Relaxed structures: MoSeS on Mo0.5W0.5Se2

In the stack, the two sheets are strained by up to about 3% to share a cell.

The stack (Mo19S13Se37W6), relaxed in r2SCAN+rVV10:
75
Lattice="11.5694 0 0 5.7842 10.0197 0 0 0 24.0013" pbc="T T F"
Se 7.712 0.001 7.014
Se 4.821 1.668 7.01
Se 10.604 1.671 7.014
Se 7.714 3.338 7.01
Se 13.496 3.342 7.014
Se 4.819 5.012 7.014
Se 10.606 5.008 7.01
Se 7.712 6.681 7.013
Se 13.498 6.678 7.01
Se 4.821 8.348 7.01
Se 10.604 8.351 7.014
Se 7.713 10.018 7.009
W 5.782 0.006 8.664
Mo 2.895 1.666 8.663
W 8.673 1.675 8.663
Mo 5.788 3.334 8.663
W 11.565 3.346 8.664
Mo 8.681 5.004 8.663
W 14.458 5.015 8.665
W 5.782 6.684 8.663
Mo 11.573 6.674 8.664
Mo 14.464 8.343 8.663
W 8.674 8.356 8.663
Mo 5.787 10.014 8.662
Se 1.928 0.001 10.311
Se 7.711 0 10.316
Se 4.822 1.671 10.319
Se 10.6 1.67 10.313
Se 7.714 3.337 10.32
Se 13.494 3.342 10.315
Se 4.822 5.009 10.315
Se 10.606 5.009 10.32
Se 7.716 6.681 10.311
Se 13.499 6.676 10.32
Se 4.821 8.344 10.313
Se 10.606 8.355 10.315
S 5.206 0.423 13.772
S 8.321 1.2 13.773
S 11.438 1.971 13.777
S 2.981 2.739 13.774
S 6.093 3.51 13.771
S 9.21 4.281 13.773
S 12.325 5.052 13.772
S 3.867 5.824 13.774
S 6.98 6.592 13.779
S 10.098 7.36 13.775
S 13.213 8.135 13.772
S 16.328 8.908 13.781
S 7.875 9.672 13.782
Mo 0.31 0.171 15.31
Mo 3.426 0.94 15.308
Mo 6.54 1.712 15.306
Mo 9.655 2.483 15.307
Mo 12.77 3.254 15.308
Mo 4.315 4.024 15.307
Mo 7.429 4.794 15.307
Mo 10.544 5.564 15.307
Mo 13.658 6.337 15.307
Mo 5.203 7.107 15.309
Mo 8.319 7.876 15.309
Mo 11.434 8.647 15.307
Mo 14.548 9.42 15.308
Se 5.205 0.427 17.012
Se 8.32 1.198 17.012
Se 11.434 1.969 17.013
Se 2.98 2.739 17.012
Se 6.094 3.51 17.013
Se 9.209 4.281 17.012
Se 12.324 5.051 17.012
Se 3.87 5.823 17.012
Se 6.985 6.593 17.013
Se 10.099 7.364 17.012
Se 13.214 8.135 17.012
Se 16.329 8.905 17.013
Se 7.874 9.676 17.014
